Relaxed structures from a DFT study of NiCp2 adsorbed on Ni/Si-terminated NiSi(111) precovered with 1.9 (Cp) per nm²

They can include metastable forms and reference structures, such as a clean host or a free molecule. Learned potentials proposed many of the starting structures, and made any amorphous part.

A slab (C25H25Ni57Si64), relaxed in rev-vdW-DF2 with the first 68 atoms held:
171
Lattice="12.7812 0 0 -2.3901 12.0786 0 0 0 27.5" pbc="T T F"
Si 12.391 1.375 6
Si 5.402 4.395 6
Si 11.195 7.415 6
Si 4.207 10.434 6
Ni 7.761 0.351 6.214
Ni 0.773 3.371 6.214
Ni 6.566 6.391 6.214
Ni -0.422 9.41 6.214
Si 2.795 2.331 6.349
Si 8.588 5.351 6.349
Si 1.6 8.37 6.349
Si 7.393 11.39 6.349
Si 8.068 2.721 6.425
Si 1.08 5.741 6.425
Si 6.873 8.76 6.425
Si -0.115 11.78 6.425
Ni 10.09 1.681 6.56
Ni 3.102 4.701 6.56
Ni 8.895 7.721 6.56
Ni 1.907 10.74 6.56
Si 5.46 0.657 6.774
Si 11.253 3.677 6.774
Si 4.265 6.697 6.774
Si 10.058 9.716 6.774
Ni 4.741 2.824 7.511
Ni 10.534 5.844 7.511
Ni 3.546 8.863 7.511
Ni 9.339 11.883 7.511
Ni 1.213 1.257 7.78
Ni 7.007 4.277 7.78
Ni 0.018 7.296 7.78
Ni 5.811 10.316 7.78
Si 7.483 0.404 8.517
Si 0.494 3.424 8.517
Si 6.288 6.443 8.517
Si -0.701 9.463 8.517
Ni 8.646 2.4 8.731
Ni 1.658 5.42 8.731
Ni 7.451 8.439 8.731
Ni 0.463 11.459 8.731
Si 10.668 1.36 8.866
Si 3.16 1.75 8.942
Si 3.68 4.379 8.866
Si 8.953 4.77 8.942
Si 9.473 7.399 8.866
Si 1.965 7.789 8.942
Si 2.485 10.419 8.866
Si 7.758 10.809 8.942
Ni 5.182 0.71 9.077
Ni 10.975 3.73 9.077
Ni 3.987 6.749 9.077
Ni 9.78 9.769 9.077
Si 6.345 2.706 9.291
Si -0.643 5.725 9.291
Si 5.15 8.745 9.291
Si -1.838 11.765 9.291
Ni -0.167 1.853 10.028
Ni 5.627 4.873 10.028
Ni -1.362 7.892 10.028
Ni 4.432 10.912 10.028
Ni 9.087 0.286 10.296
Ni 2.099 3.305 10.296
Ni 7.892 6.325 10.296
Ni 0.903 9.345 10.296
Si 8.368 2.453 11.033
Si 1.38 5.472 11.033
Si 7.173 8.492 11.033
Si 0.185 11.512 11.033
Ni 8.346 10.491 11.231
Ni 3.75 1.453 11.261
Ni 9.542 4.472 11.262
Ni 2.535 7.487 11.262
Si 5.763 0.377 11.417
Si 11.523 3.375 11.423
Si 4.047 3.804 11.43
Si 4.544 6.418 11.413
Si 9.857 6.798 11.428
Si 10.352 9.433 11.39
Si 11.043 0.755 11.471
Si 2.864 9.83 11.451
Ni 6.075 2.728 11.576
Ni -0.905 5.728 11.571
Ni 4.892 8.766 11.581
Ni -2.097 11.778 11.572
Si 1.474 1.709 11.738
Si 7.275 4.727 11.729
Si 6.062 10.786 11.733
Si 0.259 7.759 11.819
Ni 0.653 3.89 12.599
Ni 6.447 6.917 12.6
Ni -0.523 9.938 12.616
Ni 7.627 0.911 12.665
Ni 9.941 2.301 12.841
Ni 2.938 5.355 12.806
Ni 8.733 8.314 12.788
Ni 1.778 11.412 12.79
Si 3.403 1.371 13.647
Ni 4.542 3.414 13.625
Ni 10.386 6.392 13.634
Si 2.231 7.416 13.648
Si 8.011 10.34 13.629
Ni 11.641 0.314 13.694
Si 9.186 4.366 13.665
Ni 3.439 9.43 13.668
Ni 1.096 1.66 13.892
Ni 6.862 4.684 13.865
Si 10.625 8.748 13.926
Ni 5.688 10.761 13.889
Si 6.636 2.488 14.03
Si 11.844 2.66 14.031
Si -0.196 5.535 13.994
Si 4.835 5.704 14.035
Si 5.613 8.559 14.022
Si 9.428 0.486 14.11
Ni -0.084 7.76 14.052
Si -1.343 11.537 14.078
Si 3.644 11.716 14.111
Si 2.33 3.662 14.227
Si 8.138 6.633 14.229
Si 1.23 9.756 14.205
C 0.126 4.682 15.722
C 5.947 7.699 15.731
C 10.829 9.381 15.744
C 11.98 3.44 15.82
C 4.985 6.484 15.833
C -0.997 10.61 15.772
C 5.919 0.42 15.919
C 6.524 1.845 15.895
C 0.445 10.027 15.936
C 1.565 4.121 15.956
C 7.371 7.099 15.96
H 4.859 0.411 16.219
H 10.986 3.666 16.238
H 3.996 6.746 16.242
C -1.092 8.215 16.161
H 5.842 2.597 16.319
C 0.23 8.569 16.262
H 9.897 9.513 16.314
H 11.273 7.246 16.443
H 2.218 4.83 16.491
H -0.114 5.401 16.528
H 8.037 7.794 16.497
H 5.728 8.431 16.531
C 0.017 2.452 16.602
C 5.772 5.489 16.634
H 1.024 7.922 16.64
H -1.233 11.284 16.613
C 7.797 1.716 16.678
H 8.536 2.522 16.718
C 1.311 2.83 16.683
C 7.078 5.823 16.702
H 1.067 10.572 16.663
C 8.107 0.334 16.923
C 4.445 11.751 16.85
H 12.392 1.512 16.979
H 5.336 4.576 17.044
H 4.318 10.681 17.038
H 2.109 2.243 17.146
H 6.689 11.975 17.149
H 7.856 5.218 17.175
Ni 7.05 0.959 18.389
H 4.582 2.148 19.24
C 5.531 1.758 19.6
H 6.877 3.552 19.557
C 6.741 2.494 19.769
H 2.714 11.655 19.925
C 5.81 0.403 19.96
C 7.743 1.611 20.304
C 7.168 0.323 20.426
H 8.765 1.887 20.552
H 5.275 11.504 20.784

A slab (C25H25Ni57Si64), relaxed in rev-vdW-DF2 with the first 68 atoms held:
171
Lattice="12.7812 0 0 -2.3901 12.0786 0 0 0 27.5" pbc="T T F"
Si 12.391 1.375 6
Si 5.402 4.395 6
Si 11.195 7.415 6
Si 4.207 10.434 6
Ni 7.761 0.351 6.214
Ni 0.773 3.371 6.214
Ni 6.566 6.391 6.214
Ni -0.422 9.41 6.214
Si 2.795 2.331 6.349
Si 8.588 5.351 6.349
Si 1.6 8.37 6.349
Si 7.393 11.39 6.349
Si 8.068 2.721 6.425
Si 1.08 5.741 6.425
Si 6.873 8.76 6.425
Si -0.115 11.78 6.425
Ni 10.09 1.681 6.56
Ni 3.102 4.701 6.56
Ni 8.895 7.721 6.56
Ni 1.907 10.74 6.56
Si 5.46 0.657 6.774
Si 11.253 3.677 6.774
Si 4.265 6.697 6.774
Si 10.058 9.716 6.774
Ni 4.741 2.824 7.511
Ni 10.534 5.844 7.511
Ni 3.546 8.863 7.511
Ni 9.339 11.883 7.511
Ni 1.213 1.257 7.78
Ni 7.007 4.277 7.78
Ni 0.018 7.296 7.78
Ni 5.811 10.316 7.78
Si 7.483 0.404 8.517
Si 0.494 3.424 8.517
Si 6.288 6.443 8.517
Si -0.701 9.463 8.517
Ni 8.646 2.4 8.731
Ni 1.658 5.42 8.731
Ni 7.451 8.439 8.731
Ni 0.463 11.459 8.731
Si 10.668 1.36 8.866
Si 3.16 1.75 8.942
Si 3.68 4.379 8.866
Si 8.953 4.77 8.942
Si 9.473 7.399 8.866
Si 1.965 7.789 8.942
Si 2.485 10.419 8.866
Si 7.758 10.809 8.942
Ni 5.182 0.71 9.077
Ni 10.975 3.73 9.077
Ni 3.987 6.749 9.077
Ni 9.78 9.769 9.077
Si 6.345 2.706 9.291
Si -0.643 5.725 9.291
Si 5.15 8.745 9.291
Si -1.838 11.765 9.291
Ni -0.167 1.853 10.028
Ni 5.627 4.873 10.028
Ni -1.362 7.892 10.028
Ni 4.432 10.912 10.028
Ni 9.087 0.286 10.296
Ni 2.099 3.305 10.296
Ni 7.892 6.325 10.296
Ni 0.903 9.345 10.296
Si 8.368 2.453 11.033
Si 1.38 5.472 11.033
Si 7.173 8.492 11.033
Si 0.185 11.512 11.033
Ni 9.54 4.45 11.226
Ni 3.729 1.449 11.262
Ni 2.555 7.492 11.259
Ni 8.347 10.511 11.262
Si 5.74 0.381 11.412
Si 11.051 0.76 11.429
Si 11.546 3.394 11.389
Si 4.57 6.418 11.418
Si 10.326 9.413 11.423
Si 2.851 9.845 11.427
Si 4.06 3.791 11.451
Si 9.845 6.792 11.476
Ni 6.088 2.729 11.582
Ni -0.903 5.739 11.571
Ni 4.88 8.769 11.576
Ni -2.101 11.767 11.571
Si 7.256 4.751 11.738
Si 0.279 7.749 11.74
Si 6.08 10.768 11.729
Si 1.454 1.72 11.82
Ni 7.642 0.88 12.6
Ni 0.67 3.9 12.616
Ni -0.544 9.931 12.6
Ni 6.434 6.952 12.665
Ni 9.927 2.279 12.789
Ni 2.974 5.373 12.786
Ni 8.743 8.338 12.845
Ni 1.743 11.398 12.804
Ni 11.581 0.354 13.634
Si 3.425 1.38 13.648
Si 9.206 4.31 13.624
Si 2.204 7.412 13.641
Ni 3.346 9.457 13.62
Ni 4.634 3.393 13.668
Ni 10.443 6.358 13.697
Si 7.991 10.406 13.665
Si 11.819 2.71 13.926
Ni 6.884 4.728 13.896
Ni -0.1 7.703 13.895
Ni 5.667 10.726 13.865
Si 6.811 2.526 14.022
Si 5.444 8.53 14.025
Si 10.647 8.703 14.029
Si -1.39 11.577 13.996
Si 3.64 11.745 14.035
Ni 1.111 1.724 14.053
Si -0.154 5.5 14.076
Si 4.84 5.678 14.111
Si 8.228 6.532 14.142
Si 9.332 0.597 14.23
Si 2.424 3.72 14.204
Si 1.137 9.706 14.224
C 7.14 1.663 15.73
C 12.023 3.344 15.744
C -1.067 10.722 15.722
C 6.179 0.447 15.832
C 0.196 4.574 15.77
C 10.786 9.48 15.818
C 1.639 3.992 15.934
C 4.675 6.471 15.907
C 5.274 7.899 15.891
C 8.564 1.064 15.961
C 0.373 10.16 15.953
H 5.189 0.709 16.239
C 0.103 2.178 16.16
H 3.605 6.463 16.169
H 9.794 9.703 16.24
C 1.426 2.534 16.26
H 11.091 3.475 16.314
H 4.568 8.65 16.275
H 12.47 1.21 16.443
H 9.23 1.76 16.498
H 6.92 2.396 16.529
H 1.025 10.866 16.494
H -1.306 11.441 16.529
H 2.22 1.887 16.638
H -0.04 5.248 16.611
C -1.174 8.486 16.589
C 4.576 11.533 16.637
H 2.259 4.537 16.662
C 6.511 7.788 16.732
C 0.12 8.862 16.67
C 5.881 11.868 16.706
H 7.242 8.599 16.796
C 5.554 5.74 16.886
C 6.814 6.414 17.015
H 11.201 7.543 16.96
H 4.139 10.621 17.05
H 5.425 4.672 17.082
H 0.919 8.271 17.125
H 6.659 11.265 17.181
H 7.777 5.986 17.292
Ni 5.667 7.057 18.408
H 3.193 8.374 19.034
C 4.086 7.941 19.478
H 5.518 9.668 19.548
H 3.524 5.787 19.771
C 5.312 8.619 19.751
C 4.264 6.579 19.866
C 5.572 6.436 20.449
C 6.217 7.695 20.379
H 7.224 7.923 20.717
H 5.99 5.518 20.853

A slab (C25H25Ni57Si64), relaxed in rev-vdW-DF2 with the first 68 atoms held:
171
Lattice="12.7812 0 0 -2.3901 12.0786 0 0 0 27.5" pbc="T T F"
Si 12.391 1.375 6
Si 5.402 4.395 6
Si 11.195 7.415 6
Si 4.207 10.434 6
Ni 7.761 0.351 6.214
Ni 0.773 3.371 6.214
Ni 6.566 6.391 6.214
Ni -0.422 9.41 6.214
Si 2.795 2.331 6.349
Si 8.588 5.351 6.349
Si 1.6 8.37 6.349
Si 7.393 11.39 6.349
Si 8.068 2.721 6.425
Si 1.08 5.741 6.425
Si 6.873 8.76 6.425
Si -0.115 11.78 6.425
Ni 10.09 1.681 6.56
Ni 3.102 4.701 6.56
Ni 8.895 7.721 6.56
Ni 1.907 10.74 6.56
Si 5.46 0.657 6.774
Si 11.253 3.677 6.774
Si 4.265 6.697 6.774
Si 10.058 9.716 6.774
Ni 4.741 2.824 7.511
Ni 10.534 5.844 7.511
Ni 3.546 8.863 7.511
Ni 9.339 11.883 7.511
Ni 1.213 1.257 7.78
Ni 7.007 4.277 7.78
Ni 0.018 7.296 7.78
Ni 5.811 10.316 7.78
Si 7.483 0.404 8.517
Si 0.494 3.424 8.517
Si 6.288 6.443 8.517
Si -0.701 9.463 8.517
Ni 8.646 2.4 8.731
Ni 1.658 5.42 8.731
Ni 7.451 8.439 8.731
Ni 0.463 11.459 8.731
Si 10.668 1.36 8.866
Si 3.16 1.75 8.942
Si 3.68 4.379 8.866
Si 8.953 4.77 8.942
Si 9.473 7.399 8.866
Si 1.965 7.789 8.942
Si 2.485 10.419 8.866
Si 7.758 10.809 8.942
Ni 5.182 0.71 9.077
Ni 10.975 3.73 9.077
Ni 3.987 6.749 9.077
Ni 9.78 9.769 9.077
Si 6.345 2.706 9.291
Si -0.643 5.725 9.291
Si 5.15 8.745 9.291
Si -1.838 11.765 9.291
Ni -0.167 1.853 10.028
Ni 5.627 4.873 10.028
Ni -1.362 7.892 10.028
Ni 4.432 10.912 10.028
Ni 9.087 0.286 10.296
Ni 2.099 3.305 10.296
Ni 7.892 6.325 10.296
Ni 0.903 9.345 10.296
Si 8.368 2.453 11.033
Si 1.38 5.472 11.033
Si 7.173 8.492 11.033
Si 0.185 11.512 11.033
Ni 2.568 7.492 11.249
Ni 3.723 1.448 11.276
Ni 9.518 4.477 11.264
Ni 8.337 10.507 11.285
Si 5.709 0.348 11.435
Si 11.019 0.804 11.42
Si 11.526 3.414 11.393
Si 4.061 3.781 11.41
Si 4.57 6.426 11.383
Si 10.345 9.416 11.408
Si 9.84 6.821 11.507
Si 2.855 9.825 11.484
Ni -2.161 11.774 11.493
Ni 6.081 2.706 11.565
Ni -0.903 5.762 11.594
Ni 4.885 8.77 11.589
Si 0.295 7.743 11.681
Si 6.061 10.771 11.733
Si 7.243 4.748 11.82
Si 1.444 1.694 11.851
Ni 7.625 0.871 12.594
Ni 0.651 3.872 12.618
Ni 6.455 6.938 12.631
Ni -0.516 9.92 12.555
Ni 9.895 2.327 12.809
Ni 2.947 5.335 12.752
Ni 8.833 8.446 12.891
Ni 1.741 11.335 12.856
Ni 11.497 0.37 13.598
Ni 4.607 3.376 13.607
Si 3.425 1.345 13.667
Si 9.226 4.421 13.653
Ni 10.413 6.435 13.736
Si 2.193 7.362 13.652
Ni 3.353 9.388 13.724
Si 7.955 10.418 13.69
Si -1.58 11.567 13.707
Ni -0.109 7.604 13.782
Si 11.803 2.695 13.946
Si 4.816 5.725 13.934
Ni 5.647 10.707 13.876
Si 6.795 2.521 13.983
Ni 6.898 4.751 14.043
Ni 1.105 1.665 14.122
Si -0.237 5.444 14.109
Si 5.533 8.512 14.1
Si 3.62 11.709 14.07
Si 9.279 0.619 14.234
Si 2.402 3.691 14.193
Si 8.189 6.763 14.229
Si 10.811 8.816 14.17
Si 1.034 9.585 14.263
C 7.098 1.683 15.717
C 6.158 0.454 15.844
C 12.024 3.281 15.777
C 0.178 4.524 15.789
C 4.998 6.336 15.76
C 5.928 7.584 15.787
C 1.632 3.965 15.932
C 8.528 1.107 15.964
C 7.38 7.026 15.953
C -1.429 9.52 15.986
C 0.101 9.916 15.987
H 0.231 11.002 16.145
H 5.162 0.707 16.242
C 0.123 2.129 16.19
C 5.877 5.19 16.187
H 10.714 10.391 16.207
C 1.442 2.505 16.277
C 7.19 5.57 16.293
H 4.056 6.451 16.317
H 11.095 3.404 16.354
H 12.51 1.153 16.477
H 9.192 1.827 16.471
H 6.87 2.419 16.512
H 5.48 4.21 16.455
H 2.252 4.529 16.645
H -0.056 5.192 16.634
H 5.681 8.252 16.631
H 2.248 1.875 16.659
H 7.998 4.935 16.662
H 7.99 7.593 16.673
C 4.566 11.571 16.676
C 5.864 11.931 16.746
C -1.508 8.474 17.067
C 0.666 9.089 17.109
H 4.146 10.65 17.087
H 10.36 7.899 17.24
H 6.652 11.352 17.233
H 1.741 9.072 17.314
C -0.206 7.997 17.418
H 0.058 7.041 17.87
Ni -0.63 9.455 18.593
H 1.031 0.145 18.726
C -1.137 11.351 19.337
H 9.643 10.363 19.577
H 1.087 11.467 19.621
C 10.71 10.369 19.787
C 0.149 10.95 19.81
C -1.374 9.414 20.607
C -0.007 9.773 20.622
H 10.958 8.559 21.106
H 0.794 9.244 21.133

A slab (C25H25Ni57Si64, net moment 1.9 μB), relaxed in rev-vdW-DF2 with the first 68 atoms held:
171
Lattice="12.7812 0 0 -2.3901 12.0786 0 0 0 27.5" pbc="T T F"
Si 12.391 1.375 6
Si 5.402 4.395 6
Si 11.195 7.415 6
Si 4.207 10.434 6
Ni 7.761 0.351 6.214
Ni 0.773 3.371 6.214
Ni 6.566 6.391 6.214
Ni -0.422 9.41 6.214
Si 2.795 2.331 6.349
Si 8.588 5.351 6.349
Si 1.6 8.37 6.349
Si 7.393 11.39 6.349
Si 8.068 2.721 6.425
Si 1.08 5.741 6.425
Si 6.873 8.76 6.425
Si -0.115 11.78 6.425
Ni 10.09 1.681 6.56
Ni 3.102 4.701 6.56
Ni 8.895 7.721 6.56
Ni 1.907 10.74 6.56
Si 5.46 0.657 6.774
Si 11.253 3.677 6.774
Si 4.265 6.697 6.774
Si 10.058 9.716 6.774
Ni 4.741 2.824 7.511
Ni 10.534 5.844 7.511
Ni 3.546 8.863 7.511
Ni 9.339 11.883 7.511
Ni 1.213 1.257 7.78
Ni 7.007 4.277 7.78
Ni 0.018 7.296 7.78
Ni 5.811 10.316 7.78
Si 7.483 0.404 8.517
Si 0.494 3.424 8.517
Si 6.288 6.443 8.517
Si -0.701 9.463 8.517
Ni 8.646 2.4 8.731
Ni 1.658 5.42 8.731
Ni 7.451 8.439 8.731
Ni 0.463 11.459 8.731
Si 10.668 1.36 8.866
Si 3.16 1.75 8.942
Si 3.68 4.379 8.866
Si 8.953 4.77 8.942
Si 9.473 7.399 8.866
Si 1.965 7.789 8.942
Si 2.485 10.419 8.866
Si 7.758 10.809 8.942
Ni 5.182 0.71 9.077
Ni 10.975 3.73 9.077
Ni 3.987 6.749 9.077
Ni 9.78 9.769 9.077
Si 6.345 2.706 9.291
Si -0.643 5.725 9.291
Si 5.15 8.745 9.291
Si -1.838 11.765 9.291
Ni -0.167 1.853 10.028
Ni 5.627 4.873 10.028
Ni -1.362 7.892 10.028
Ni 4.432 10.912 10.028
Ni 9.087 0.286 10.296
Ni 2.099 3.305 10.296
Ni 7.892 6.325 10.296
Ni 0.903 9.345 10.296
Si 8.368 2.453 11.033
Si 1.38 5.472 11.033
Si 7.173 8.492 11.033
Si 0.185 11.512 11.033
Ni 9.532 4.447 11.225
Ni 3.729 1.449 11.252
Ni 2.555 7.492 11.266
Ni 8.329 10.511 11.266
Si 5.745 0.401 11.392
Si 11.048 0.765 11.412
Si 11.548 3.407 11.378
Si 4.577 6.41 11.4
Si 10.315 9.413 11.424
Si 2.843 9.862 11.412
Si 4.062 3.785 11.493
Si 9.835 6.787 11.489
Ni 4.856 8.771 11.55
Ni 6.092 2.744 11.602
Ni -0.903 5.745 11.568
Ni -2.103 11.771 11.564
Si 0.272 7.749 11.727
Si 1.459 1.724 11.816
Si 7.245 4.759 11.773
Si 6.06 10.759 11.848
Ni 6.514 6.927 12.534
Ni 7.654 0.87 12.613
Ni 0.661 3.913 12.62
Ni -0.558 9.938 12.595
Ni 9.931 2.312 12.765
Ni 2.982 5.398 12.804
Ni 1.724 11.395 12.8
Ni 8.749 8.329 12.861
Ni 11.597 0.369 13.609
Si 3.444 1.414 13.641
Si 9.216 4.344 13.632
Si 2.153 7.41 13.644
Ni 3.287 9.451 13.599
Ni 4.646 3.452 13.734
Ni 10.425 6.38 13.709
Si 8.027 10.409 13.662
Si 11.81 2.725 13.933
Ni -0.13 7.701 13.875
Si 5.257 8.373 13.89
Si 3.646 11.767 13.923
Ni 1.109 1.738 14.036
Ni 6.89 4.747 13.957
Si 4.925 5.86 14.009
Si -1.398 11.588 13.982
Si 6.849 2.525 14.099
Si -0.207 5.499 14.087
Si 10.636 8.714 14.061
Ni 5.679 10.637 14.092
Si 9.385 0.622 14.181
Si 2.405 3.733 14.202
Si 1.087 9.706 14.235
Si 8.197 6.569 14.255
C 6.222 0.318 15.738
C -1.09 10.759 15.719
C 7.193 1.531 15.762
C 12.016 3.342 15.759
C 0.18 4.58 15.78
C 10.768 9.518 15.842
C 8.622 0.917 15.914
C 1.625 4.007 15.937
C 0.346 10.2 15.966
C 0.104 2.186 16.177
H 9.766 9.753 16.236
C 4.659 11.223 16.197
H 5.28 0.48 16.282
C 1.423 2.551 16.273
H 11.08 3.468 16.324
H 3.154 6.856 16.327
C 5.988 11.551 16.283
H 12.479 1.212 16.451
H 4.228 10.269 16.502
H 1.007 10.928 16.465
H -1.329 11.492 16.513
H 9.263 1.469 16.619
H 2.226 1.906 16.637
H 6.976 2.193 16.617
H 4.62 3.623 16.596
H -0.058 5.256 16.619
H 2.252 4.562 16.651
C -1.204 8.564 16.673
H 6.769 10.896 16.674
C 0.088 8.945 16.752
H 5.507 8.024 16.917
H 6.961 4.863 17.008
H 11.166 7.64 17.084
H 0.885 8.388 17.248
C 3.502 7.109 17.328
C 5.032 3.874 17.575
C 4.744 7.739 17.64
C 6.283 4.527 17.792
Ni 4.692 5.773 18.549
C 2.817 6.854 18.555
H 1.849 6.369 18.66
C 4.429 3.639 18.846
H 3.461 3.173 19.021
C 4.825 7.878 19.057
C 6.454 4.693 19.198
C 3.636 7.33 19.624
H 5.657 8.307 19.61
H 7.298 5.173 19.686
C 5.307 4.148 19.851
H 3.399 7.274 20.683
H 5.126 4.137 20.922
